Relaxed structures from a DFT study of these cases:
- tetrakis(tert-butoxo)hafnium adsorbed on a full inhibitor layer of acetylacetone (enol) (bound by Hacac + NH2* → C5H7O2* + NH3; 3.4 per nm²) on amorphous Si3N4 with 4.3 NH2 and 4.3 NH per nm²
- the reaction [C5H7O2]* + Hf(OtBu)4 → OtBu* + [C5H7O2]Hf(OtBu)3 (Hf(OtBu)4 = tetrakis(tert-butoxo)hafnium) at a full inhibitor layer of acetylacetone (enol) (bound by Hacac + NH2* → C5H7O2* + NH3; 3.4 per nm²) on amorphous Si3N4 with 4.3 NH2 and 4.3 NH per nm²
- the reaction N-H* + Hf(OtBu)4 → N-Hf(OtBu)3* + tBuOH (Hf(OtBu)4 = tetrakis(tert-butoxo)hafnium) at a full inhibitor layer of acetylacetone (enol) (bound by Hacac + NH2* → C5H7O2* + NH3; 3.4 per nm²) on amorphous Si3N4 with 4.3 NH2 and 4.3 NH per nm²
- tetrakis(tert-butoxo)hafnium adsorbed on a full inhibitor layer of acetylacetone (enol) (bound by Hacac + NH2* → C5H7O2* + NH3; 3.4 per nm²), less one molecule per cell, on amorphous Si3N4 with 4.3 NH2 and 4.3 NH per nm²
- the reaction N-H* + Hf(OtBu)4 → N-Hf(OtBu)3* + tBuOH (Hf(OtBu)4 = tetrakis(tert-butoxo)hafnium) at a full inhibitor layer of acetylacetone (enol) (bound by Hacac + NH2* → C5H7O2* + NH3; 3.4 per nm²), less one molecule per cell, on amorphous Si3N4 with 4.3 NH2 and 4.3 NH per nm²
- the reaction [C5H7O2]* + Hf(OtBu)4 → OtBu* + [C5H7O2]Hf(OtBu)3 (Hf(OtBu)4 = tetrakis(tert-butoxo)hafnium) at a full inhibitor layer of acetylacetone (enol) (bound by Hacac + NH2* → C5H7O2* + NH3; 3.4 per nm²), less one molecule per cell, on amorphous Si3N4 with 4.3 NH2 and 4.3 NH per nm²

They can include metastable forms and reference structures, such as a clean host or a free molecule. Learned potentials proposed many of the starting structures, and made any amorphous part.

A slab (C31H79HfN43O10Si31), relaxed in r2SCAN+rVV10 with the first 39 atoms held:
195
Lattice="10.7284 0 0 0.5929 10.8538 0 0 0 32.5" pbc="T T F"
H 2.188 4.547 6
H 5.754 2.33 6.18
H 10.494 4.261 6.169
H 3.997 7.335 6.398
H 6.981 8.052 6.418
H 3.483 2.948 6.589
H 6.258 10.457 6.727
H 5.228 4.859 6.786
Si 1.007 4.577 6.898
H 1.956 8.568 7.009
H 10.335 1.802 7.179
N 3.734 6.919 7.282
Si 5.192 1.868 7.478
N 3.711 2.662 7.536
N 8.811 6.255 7.483
H 2.967 10.382 7.474
N 5.474 0.144 7.553
H 8.732 0.884 7.606
H 11.187 8.916 7.608
N 0.959 6.191 7.706
Si 7.428 7.49 7.714
N 8.138 0.096 7.828
Si 4.791 5.75 7.882
Si 2.231 7.385 7.867
N 10.335 8.554 8.019
N 1.193 3.546 8.275
Si 10.277 6.88 8.401
N 3.258 10.443 8.433
Si 10.619 2.415 8.501
N 6.178 6.616 8.522
Si 6.697 0.455 8.707
N 6.376 2.136 8.839
Si 2.889 3.427 8.774
Si 9.291 9.658 8.783
Si 8.696 4.95 8.914
N 7.897 8.588 8.904
N 9.094 3.269 8.985
N 3.942 4.813 9.137
N 2.371 7.853 9.543
N 0.549 1.137 9.544
Si 2.267 0.796 9.614
Si 3.491 9.26 9.631
Si 7.498 3.026 9.844
N 9.78 5.977 9.792
N 7.275 4.74 9.893
N 3.064 2.273 10.013
N 4.986 8.624 9.999
Si 6.642 8.924 10.037
Si 6.426 6.197 10.217
N 7.105 10.535 10.336
N 9.65 10.543 10.296
Si 3.936 5.086 10.829
N 3.433 10.561 10.805
Si 10.532 0.27 10.874
Si 1.973 7.072 11.102
N 7.031 7.594 11.107
N 5.017 6.282 11.249
N 2.316 5.342 11.313
N 7.791 2.457 11.46
Si 10.019 5.767 11.45
Si 8.436 10.361 11.498
Si 3.658 2.447 11.637
N 4.64 3.787 11.614
Si 4.727 7.947 11.621
N 0.98 9.69 11.589
N 0.389 7.056 11.738
N 10.505 4.127 11.799
N 3.051 7.995 12.133
N 4.739 1.267 12.24
N 10.492 1.366 12.235
Si 9.428 2.773 12.29
Si 1.419 4.239 12.335
N 8.986 8.875 12.309
Si 4.383 10.708 12.261
Si 10.655 8.581 12.4
H 5.127 3.982 12.487
N 8.704 6.035 12.536
Si 7.955 7.543 12.519
Si 6.462 1.756 12.557
N 2.208 2.713 12.614
N 5.261 9.281 12.593
Si 2.151 9.363 12.826
N 7.391 0.372 12.894
Si 1.257 1.369 13.195
N 2.937 10.839 13.308
H 8.881 5.608 13.441
H 5.824 9.293 13.436
H 3.689 6.08 13.728
H 7.778 10.646 13.703
N 6.212 2.862 13.84
N 0.88 8.786 13.848
N 9.076 3.143 13.934
O 1.205 4.918 13.86
O 7.176 7.842 13.958
H 7.081 3.246 14.205
H 6.341 5.341 14.188
H 9.681 3.834 14.369
H 3.788 4.446 14.389
H 9.032 2.335 14.541
H 1.002 8.059 14.54
H 5.634 2.495 14.586
C 3.433 5.46 14.593
O 0.637 1.556 14.726
C 1.961 5.481 14.79
C 6.594 7.28 15.016
H 10.424 10.531 15.026
C 6.677 5.807 15.117
O 6.325 10.25 15.135
H 7.719 5.516 15.28
H 3.233 1.634 15.429
O 9.827 5.736 15.387
H 3.943 5.86 15.465
H 8.503 0.713 15.579
H 2.476 3.194 15.767
H 6.086 5.429 15.946
C 1.39 6.077 15.875
C 9.789 10.772 15.874
C 1.172 1.536 15.952
C 5.969 8.047 15.955
C 5.829 9.489 15.974
C 2.522 2.151 16.085
C 10.697 6.233 16.107
H 9.168 9.917 16.147
H 7.889 3.036 16.556
H 2.064 6.519 16.599
H 3.956 10.191 16.663
H 5.529 7.506 16.783
H 6.151 3.142 16.908
C 0.494 1.052 17.024
C 9.949 0.374 17.084
H 2.879 2.107 17.111
C 4.967 10.063 17.068
H 7.029 1.63 17.223
C 7.104 2.72 17.248
C 10.314 7.075 17.297
H 9.245 7.285 17.289
H 10.877 8.011 17.318
H 4.747 0.193 17.353
H 4.901 9.421 17.944
H 0.954 1.191 17.996
H 8.354 5.02 17.972
O 9.44 0.134 18.196
H 10.56 6.537 18.218
H 6.651 5.214 18.434
H 7.898 9.492 18.613
C 7.44 3.192 18.665
C 7.59 4.713 18.689
O 8.665 2.622 19.048
H 2.506 9.89 18.975
H 3.114 1.237 19.224
H 5.364 3.169 19.347
H 6.856 8.32 19.461
C 7.339 9.299 19.532
H 6.249 1.656 19.612
C 6.333 2.746 19.623
H 6.565 10.063 19.634
H 7.897 5.037 19.685
H 9.954 8.482 19.712
C 2.489 9.809 20.065
O 0.641 0.983 20.177
C 3.012 1.186 20.312
Hf 9.425 1.262 20.262
H 1.625 9.206 20.35
H 3.397 9.295 20.393
H 6.568 3.059 20.643
H 8.944 7.292 20.564
C 9.369 8.298 20.615
C 1.791 0.348 20.69
H 3.931 0.756 20.718
H 2.904 2.202 20.697
C 8.28 9.361 20.736
O 8.894 10.626 20.763
H 10.037 8.349 21.477
O 9.313 2.249 21.917
C 7.494 9.18 22.032
H 7.733 4.378 22.125
H 6.992 8.21 22.057
H 6.743 9.968 22.124
C 1.678 0.242 22.208
H 9.426 4.824 22.388
H 1.381 10.52 22.477
H 1.582 1.237 22.645
H 3.146 10.603 22.638
C 8.565 4.318 22.829
H 6.874 2.151 22.933
H 8.166 9.247 22.889
C 8.91 2.857 23.116
C 7.691 2.112 23.657
H 0.212 3.291 23.71
H 8.281 4.844 23.744
H 7.941 1.064 23.827
C 10.065 2.778 24.113
H 10.33 1.735 24.295
H 7.345 2.549 24.597
H 9.796 3.241 25.064

A slab (C31H79HfN43O10Si31), relaxed in r2SCAN+rVV10 with the first 39 atoms held:
195
Lattice="10.7284 0 0 0.5929 10.8538 0 0 0 32.5" pbc="T T F"
H 2.188 4.547 6
H 5.754 2.33 6.18
H 10.494 4.261 6.169
H 3.997 7.335 6.398
H 6.981 8.052 6.418
H 3.483 2.948 6.589
H 6.258 10.457 6.727
H 5.228 4.859 6.786
Si 1.007 4.577 6.898
H 1.956 8.568 7.009
H 10.335 1.802 7.179
N 3.734 6.919 7.282
Si 5.192 1.868 7.478
N 3.711 2.662 7.536
N 8.811 6.255 7.483
H 2.967 10.382 7.474
N 5.474 0.144 7.553
H 8.732 0.884 7.606
H 11.187 8.916 7.608
N 0.959 6.191 7.706
Si 7.428 7.49 7.714
N 8.138 0.096 7.828
Si 4.791 5.75 7.882
Si 2.231 7.385 7.867
N 10.335 8.554 8.019
N 1.193 3.546 8.275
Si 10.277 6.88 8.401
N 3.258 10.443 8.433
Si 10.619 2.415 8.501
N 6.178 6.616 8.522
Si 6.697 0.455 8.707
N 6.376 2.136 8.839
Si 2.889 3.427 8.774
Si 9.291 9.658 8.783
Si 8.696 4.95 8.914
N 7.897 8.588 8.904
N 9.094 3.269 8.985
N 3.942 4.813 9.137
N 2.371 7.853 9.543
Si 2.264 0.796 9.614
N 0.544 1.137 9.55
Si 3.49 9.26 9.631
Si 7.499 3.027 9.844
N 9.783 5.974 9.791
N 7.273 4.74 9.89
N 3.065 2.27 10.009
N 4.984 8.627 10.009
Si 6.642 8.92 10.038
Si 6.427 6.198 10.217
N 7.103 10.532 10.334
N 9.647 10.533 10.304
Si 3.936 5.091 10.828
N 3.429 10.561 10.803
Si 10.529 0.268 10.883
Si 1.969 7.075 11.105
N 7.043 7.588 11.097
N 5.017 6.286 11.25
N 2.316 5.346 11.312
N 7.795 2.465 11.462
Si 10.018 5.767 11.452
Si 8.429 10.351 11.501
Si 3.663 2.45 11.628
N 4.646 3.789 11.605
Si 4.719 7.949 11.63
N 0.971 9.689 11.606
N 11.112 7.059 11.739
N 10.509 4.128 11.804
N 3.046 7.994 12.14
N 4.74 1.269 12.237
N 10.495 1.369 12.246
Si 9.43 2.779 12.298
Si 1.424 4.243 12.337
N 8.973 8.871 12.339
Si 4.386 10.706 12.254
Si 10.647 8.576 12.418
Si 6.462 1.763 12.549
H 5.126 3.989 12.481
N 8.705 6.029 12.538
Si 7.938 7.529 12.525
N 2.217 2.717 12.603
N 5.27 9.284 12.594
Si 2.146 9.361 12.838
N 7.388 0.379 12.886
Si 1.274 1.377 13.187
N 2.94 10.838 13.302
H 8.895 5.611 13.444
H 5.73 9.277 13.503
H 7.747 10.651 13.684
N 6.217 2.867 13.837
H 3.743 5.961 13.764
N 9.082 3.151 13.944
O 1.22 4.917 13.862
O 7.079 7.748 13.925
N 0.88 8.782 13.863
H 7.085 3.26 14.197
H 9.697 3.837 14.372
H 3.777 4.336 14.446
H 6.259 5.321 14.378
H 9.628 0.209 14.589
H 9.011 2.354 14.563
H 5.627 2.517 14.581
C 3.456 5.364 14.636
H 1.007 8.055 14.555
O 0.722 1.608 14.74
C 1.982 5.432 14.815
C 6.746 7.25 15.117
O 6.388 10.205 15.111
C 6.743 5.773 15.244
H 7.773 5.409 15.284
H 3.318 1.265 15.413
O 9.856 5.802 15.367
H 9.29 9.79 15.397
H 3.97 5.757 15.509
C 9.705 10.795 15.501
H 8.257 0.607 15.661
C 1.256 1.222 15.907
C 1.42 6.026 15.906
H 2.683 2.782 16.067
C 10.731 6.221 16.132
C 6.418 9.525 16.145
C 2.645 1.693 16.164
H 6.235 5.459 16.155
C 6.431 8.075 16.153
H 2.102 6.427 16.644
C 10.541 10.82 16.737
C 0.549 0.513 16.825
H 6.233 7.591 17.102
H 2.989 1.406 17.155
H 9.528 2.749 17.324
H 9.315 7.306 17.325
H 5.773 0.419 17.37
H 7.902 2.036 17.414
C 10.355 6.989 17.371
H 8.114 3.795 17.537
H 10.997 7.858 17.53
C 6.442 10.193 17.489
H 1.034 0.326 17.776
C 8.548 2.828 17.804
H 3.15 8.888 17.839
O 10.016 10.323 17.754
H 7.368 9.94 18.019
H 5.618 9.831 18.109
H 10.489 6.341 18.245
H 2.467 7.482 18.679
C 3.135 8.34 18.786
H 4.141 7.966 18.997
H 3.032 0.153 19.165
H 7.844 6.855 19.228
C 8.685 2.691 19.323
H 10.561 3.753 19.41
H 6.51 7.977 19.548
O 9.289 1.464 19.636
H 6.687 1.917 19.598
H 9.136 4.792 19.647
O 1.35 9.707 19.554
H 6.794 3.684 19.74
C 9.569 3.813 19.863
C 2.628 9.239 19.916
C 7.3 2.743 19.968
C 7.274 7.352 20.016
O 8.837 9.151 20.012
Hf 10.311 10.449 20.01
C 3.556 10.439 20.096
H 4.563 10.126 20.383
H 6.776 6.592 20.623
H 9.866 6.847 20.787
H 2.571 0.246 20.871
H 9.681 3.718 20.945
C 8.2 8.219 20.868
H 7.383 2.646 21.052
H 1.873 7.584 21.08
C 2.538 8.441 21.214
H 6.666 9.635 21.416
C 9.264 7.355 21.544
H 3.52 8.076 21.523
C 7.389 8.982 21.912
O 10.581 10.612 21.924
H 2.126 9.067 22.006
H 9.923 7.983 22.146
H 8.813 6.599 22.191
H 0.843 1.798 22.387
H 8.056 9.603 22.512
H 9.094 2.155 22.601
H 6.85 8.302 22.575
H 1.591 0.347 23.08
C 10.158 0.374 23.181
C 0.787 1.074 23.204
H 8.067 0.912 23.329
C 9.043 1.397 23.384
H 0.943 1.601 24.147
H 0.735 9.398 24.086
H 9.719 9.654 24.249
C 10.691 10.15 24.262
H 9.132 1.891 24.355
H 10.846 10.581 25.253

A slab (C15H43N43O6Si31), relaxed in r2SCAN+rVV10 with the first 39 atoms held:
138
Lattice="10.7284 0 0 0.5929 10.8538 0 0 0 27.5" pbc="T T F"
H 2.188 4.547 6
H 5.754 2.33 6.18
H 10.494 4.261 6.169
H 3.997 7.335 6.398
H 6.981 8.052 6.417
H 3.483 2.948 6.589
H 6.258 10.457 6.727
H 5.228 4.859 6.786
Si 1.007 4.577 6.898
H 1.956 8.568 7.009
H 10.335 1.802 7.178
N 3.734 6.919 7.282
Si 5.192 1.868 7.478
N 3.711 2.662 7.536
N 8.811 6.255 7.483
H 2.967 10.382 7.474
N 5.474 0.144 7.553
H 8.732 0.884 7.605
H 11.187 8.916 7.608
N 0.959 6.191 7.706
Si 7.428 7.49 7.714
N 8.138 0.096 7.828
Si 4.791 5.75 7.882
Si 2.231 7.385 7.867
N 10.335 8.554 8.019
N 1.193 3.546 8.275
Si 10.277 6.88 8.401
N 3.258 10.443 8.433
Si 10.619 2.415 8.501
N 6.178 6.616 8.522
Si 6.697 0.455 8.707
N 6.376 2.136 8.839
Si 2.889 3.427 8.774
Si 9.291 9.658 8.783
Si 8.696 4.95 8.914
N 7.897 8.588 8.904
N 9.094 3.269 8.985
N 3.942 4.813 9.137
N 2.371 7.853 9.543
Si 2.263 0.796 9.614
N 0.544 1.136 9.551
Si 3.49 9.26 9.631
Si 7.499 3.026 9.842
N 9.784 5.973 9.791
N 7.273 4.739 9.89
N 3.066 2.27 10.008
N 4.984 8.627 10.012
Si 6.643 8.92 10.038
Si 6.426 6.197 10.216
N 7.105 10.532 10.337
N 9.649 10.53 10.306
Si 3.936 5.092 10.828
N 3.428 10.561 10.803
Si 10.531 0.265 10.885
Si 1.967 7.076 11.106
N 7.046 7.585 11.092
N 2.316 5.346 11.312
N 5.017 6.287 11.251
N 7.795 2.459 11.458
Si 10.02 5.764 11.45
Si 8.431 10.349 11.504
Si 3.663 2.449 11.628
N 4.645 3.789 11.604
Si 4.716 7.95 11.632
N 0.971 9.685 11.608
N 11.111 7.057 11.741
N 10.508 4.124 11.802
N 3.044 7.994 12.143
N 4.74 1.267 12.236
N 10.499 1.365 12.249
Si 9.431 2.772 12.293
Si 1.424 4.24 12.334
N 8.971 8.868 12.34
Si 4.383 10.705 12.254
Si 10.645 8.576 12.42
Si 6.464 1.758 12.547
H 5.131 3.985 12.477
N 8.704 6.023 12.534
Si 7.94 7.524 12.518
N 2.218 2.717 12.602
N 5.271 9.283 12.596
Si 2.143 9.361 12.843
N 7.396 0.38 12.892
Si 1.273 1.379 13.199
N 2.94 10.837 13.304
H 8.894 5.602 13.439
H 5.722 9.273 13.508
H 7.778 10.659 13.701
N 6.215 2.867 13.83
H 3.679 6.049 13.758
N 9.074 3.128 13.939
O 1.214 4.915 13.86
O 7.08 7.742 13.92
N 0.873 8.785 13.868
H 7.087 3.249 14.192
H 6.228 5.319 14.315
H 9.69 3.811 14.373
H 3.794 4.421 14.425
H 9.028 2.314 14.537
H 5.618 2.52 14.569
C 3.431 5.433 14.628
H 0.99 8.066 14.569
H 9.628 0.192 14.758
O 0.739 1.622 14.752
C 1.958 5.434 14.821
C 6.745 7.221 15.098
H 7.742 5.36 15.222
C 6.719 5.742 15.191
O 6.406 10.175 15.154
H 3.382 1.44 15.319
O 9.828 5.681 15.363
H 3.94 5.839 15.499
C 9.181 0.001 15.727
H 9.173 9.948 15.678
C 1.347 1.283 15.908
C 1.375 5.957 15.939
H 8.505 0.826 15.98
H 2.689 2.929 15.979
C 2.717 1.842 16.092
H 6.208 5.414 16.095
C 10.678 6.058 16.175
C 6.452 8.026 16.155
C 6.465 9.475 16.171
H 2.039 6.349 16.699
C 10.77 10.702 16.848
C 0.741 0.525 16.85
H 3.121 1.591 17.07
H 6.259 7.525 17.095
H 5.757 0.327 17.457
H 9.17 6.742 17.521
C 10.255 6.675 17.48
C 6.592 10.122 17.524
H 10.678 7.675 17.605
H 1.306 0.351 17.758
O 10.471 9.999 17.812
H 7.63 10.016 17.86
H 10.616 6.066 18.314
H 5.962 9.633 18.268

A slab (C15H43N43O6Si31), relaxed in r2SCAN+rVV10 with the first 39 atoms held:
138
Lattice="10.7284 0 0 0.5929 10.8538 0 0 0 27.5" pbc="T T F"
H 2.188 4.547 6
H 5.754 2.33 6.18
H 10.494 4.261 6.169
H 3.997 7.335 6.398
H 6.981 8.052 6.417
H 3.483 2.948 6.589
H 6.258 10.457 6.727
H 5.228 4.859 6.786
Si 1.007 4.577 6.898
H 1.956 8.568 7.009
H 10.335 1.802 7.178
N 3.734 6.919 7.282
Si 5.192 1.868 7.478
N 3.711 2.662 7.536
N 8.811 6.255 7.483
H 2.967 10.382 7.474
N 5.474 0.144 7.553
H 8.732 0.884 7.605
H 11.187 8.916 7.608
N 0.959 6.191 7.706
Si 7.428 7.49 7.714
N 8.138 0.096 7.828
Si 4.791 5.75 7.882
Si 2.231 7.385 7.867
N 10.335 8.554 8.019
N 1.193 3.546 8.275
Si 10.277 6.88 8.401
N 3.258 10.443 8.433
Si 10.619 2.415 8.501
N 6.178 6.616 8.522
Si 6.697 0.455 8.707
N 6.376 2.136 8.839
Si 2.889 3.427 8.774
Si 9.291 9.658 8.783
Si 8.696 4.95 8.914
N 7.897 8.588 8.904
N 9.094 3.269 8.985
N 3.942 4.813 9.137
N 2.371 7.853 9.543
N 0.548 1.138 9.548
Si 2.267 0.796 9.613
Si 3.491 9.26 9.63
Si 7.498 3.025 9.843
N 9.782 5.976 9.792
N 7.274 4.739 9.894
N 3.068 2.27 10.008
N 4.986 8.624 10.005
Si 6.644 8.921 10.039
Si 6.425 6.197 10.218
N 7.106 10.533 10.337
N 9.651 10.54 10.3
Si 3.935 5.09 10.83
N 3.432 10.561 10.803
Si 10.535 0.267 10.881
Si 1.969 7.076 11.104
N 7.043 7.586 11.099
N 2.314 5.346 11.313
N 5.016 6.286 11.253
N 7.792 2.453 11.457
Si 10.018 5.765 11.451
Si 8.435 10.358 11.499
Si 3.661 2.45 11.629
N 4.644 3.789 11.606
Si 4.716 7.95 11.626
N 0.98 9.685 11.593
N 0.385 7.057 11.742
N 10.502 4.122 11.798
N 3.045 7.998 12.139
N 4.74 1.267 12.238
N 10.499 1.362 12.245
Si 9.427 2.768 12.29
Si 1.417 4.241 12.333
N 8.982 8.875 12.315
Si 4.383 10.707 12.256
Si 10.652 8.582 12.409
H 5.127 3.983 12.482
N 8.707 6.03 12.541
Si 7.956 7.537 12.515
Si 6.463 1.755 12.553
N 2.215 2.72 12.602
N 5.265 9.281 12.593
Si 2.145 9.367 12.838
N 7.393 0.374 12.896
Si 1.268 1.381 13.198
N 2.94 10.841 13.304
H 8.92 5.629 13.452
H 5.79 9.288 13.462
H 7.779 10.649 13.704
N 6.21 2.864 13.835
H 3.603 6.172 13.79
N 9.062 3.098 13.936
O 1.183 4.916 13.855
N 0.869 8.801 13.859
O 7.168 7.822 13.953
H 6.286 5.339 14.129
H 7.083 3.241 14.2
H 9.666 3.774 14.395
H 3.77 4.515 14.375
H 8.998 2.27 14.514
H 5.613 2.511 14.573
C 3.378 5.505 14.628
H 0.964 8.109 14.59
O 0.741 1.623 14.755
C 1.907 5.449 14.824
H 9.596 0.02 14.9
C 6.595 7.248 15.005
C 6.637 5.771 15.068
O 6.339 10.214 15.149
H 3.424 1.71 15.232
H 7.672 5.449 15.214
O 9.765 5.596 15.378
H 3.876 5.883 15.516
C 1.433 1.352 15.885
H 2.589 3.131 15.877
H 6.037 5.388 15.89
C 2.739 2.058 16.014
C 1.308 5.923 15.955
C 6.023 8.009 15.981
C 5.955 9.453 16.044
C 9.904 10.851 15.952
H 9.128 10.103 16.106
H 8.919 0.985 16.218
C 10.61 5.94 16.213
H 1.956 6.322 16.725
C 0.964 0.51 16.829
H 5.607 7.466 16.82
C 11.082 10.532 16.832
H 3.194 1.879 16.985
H 4.237 10.045 17.139
C 5.323 10.03 17.285
H 5.072 0.2 17.426
C 10.177 6.436 17.562
H 10.361 7.514 17.626
O 11.033 9.586 17.615
H 1.598 0.35 17.692
H 9.115 6.243 17.704
H 5.528 9.434 18.173
H 10.757 5.966 18.359

A slab (C15H43N43O6Si31), relaxed in r2SCAN+rVV10 with the first 39 atoms held:
138
Lattice="10.7284 0 0 0.5929 10.8538 0 0 0 27.5" pbc="T T F"
H 2.188 4.547 6
H 5.754 2.33 6.18
H 10.494 4.261 6.169
H 3.997 7.335 6.398
H 6.981 8.052 6.417
H 3.483 2.948 6.589
H 6.258 10.457 6.727
H 5.228 4.859 6.786
Si 1.007 4.577 6.898
H 1.956 8.568 7.009
H 10.335 1.802 7.178
N 3.734 6.919 7.282
Si 5.192 1.868 7.478
N 3.711 2.662 7.536
N 8.811 6.255 7.483
H 2.967 10.382 7.474
N 5.474 0.144 7.553
H 8.732 0.884 7.605
H 11.187 8.916 7.608
N 0.959 6.191 7.706
Si 7.428 7.49 7.714
N 8.138 0.096 7.828
Si 4.791 5.75 7.882
Si 2.231 7.385 7.867
N 10.335 8.554 8.019
N 1.193 3.546 8.275
Si 10.277 6.88 8.401
N 3.258 10.443 8.433
Si 10.619 2.415 8.501
N 6.178 6.616 8.522
Si 6.697 0.455 8.707
N 6.376 2.136 8.839
Si 2.889 3.427 8.774
Si 9.291 9.658 8.783
Si 8.696 4.95 8.914
N 7.897 8.588 8.904
N 9.094 3.269 8.985
N 3.942 4.813 9.137
N 2.371 7.853 9.543
N 0.547 1.135 9.544
Si 2.265 0.796 9.613
Si 3.49 9.26 9.631
Si 7.498 3.026 9.845
N 9.785 5.975 9.791
N 7.273 4.74 9.889
N 3.069 2.269 10.007
N 4.984 8.625 10.004
Si 6.642 8.924 10.037
Si 6.426 6.197 10.216
N 7.108 10.534 10.339
N 9.65 10.532 10.3
Si 3.939 5.087 10.829
N 3.428 10.56 10.805
Si 10.531 0.267 10.878
Si 1.97 7.074 11.105
N 7.036 7.592 11.1
N 2.318 5.343 11.315
N 5.017 6.285 11.252
Si 10.021 5.761 11.449
N 7.788 2.46 11.46
Si 8.437 10.347 11.503
Si 3.669 2.446 11.626
N 4.651 3.786 11.605
Si 4.721 7.949 11.626
N 0.975 9.685 11.596
N 0.387 7.051 11.749
N 10.505 4.121 11.801
N 3.047 7.995 12.14
N 4.744 1.263 12.234
N 10.502 1.366 12.236
Si 9.424 2.765 12.305
Si 1.421 4.232 12.325
N 8.984 8.863 12.321
Si 4.384 10.707 12.258
Si 10.653 8.578 12.414
H 5.134 3.979 12.481
N 8.698 6.021 12.525
Si 7.952 7.53 12.512
Si 6.469 1.747 12.558
N 2.222 2.716 12.597
N 5.261 9.28 12.598
Si 2.145 9.367 12.832
N 7.399 0.365 12.888
Si 1.267 1.38 13.187
N 2.936 10.841 13.307
H 8.858 5.571 13.42
H 5.799 9.298 13.46
H 3.696 6.032 13.742
H 7.932 10.71 13.761
N 6.214 2.838 13.856
N 9.069 3.105 13.948
O 1.206 4.9 13.864
O 7.144 7.795 13.946
N 0.879 8.791 13.863
H 6.301 5.301 14.141
H 7.101 3.178 14.23
H 9.674 3.8 14.376
H 3.779 4.402 14.409
H 1.026 8.041 14.526
H 9.056 2.282 14.553
H 5.635 2.444 14.587
C 3.43 5.419 14.61
O 0.72 1.67 14.726
C 1.956 5.455 14.792
C 6.624 7.21 15.016
C 6.678 5.732 15.07
H 7.716 5.41 15.186
O 6.265 10.171 15.168
O 9.819 5.751 15.366
H 3.283 1.156 15.462
H 3.939 5.823 15.482
H 2.839 2.826 15.824
O 9.036 0.838 15.888
C 1.228 1.457 15.934
H 6.103 5.342 15.907
C 1.382 6.087 15.86
C 10.692 6.301 16.04
C 6.089 7.959 16.024
C 2.671 1.786 16.116
C 6.002 9.403 16.094
H 2.055 6.552 16.57
H 10.514 8.327 16.664
C 9.761 0.645 16.857
C 0.443 0.998 16.944
H 5.727 7.406 16.881
H 2.984 1.649 17.149
C 10.301 7.333 17.073
H 9.234 7.268 17.28
H 4.412 9.925 17.414
C 5.506 9.968 17.407
H 5.218 0.156 17.491
H 0.923 0.861 17.905
H 8.789 10.46 17.886
H 10.878 7.226 17.993
C 9.177 0.02 18.111
H 5.864 9.396 18.265
H 10.423 10.101 18.522
H 9.071 0.793 18.879
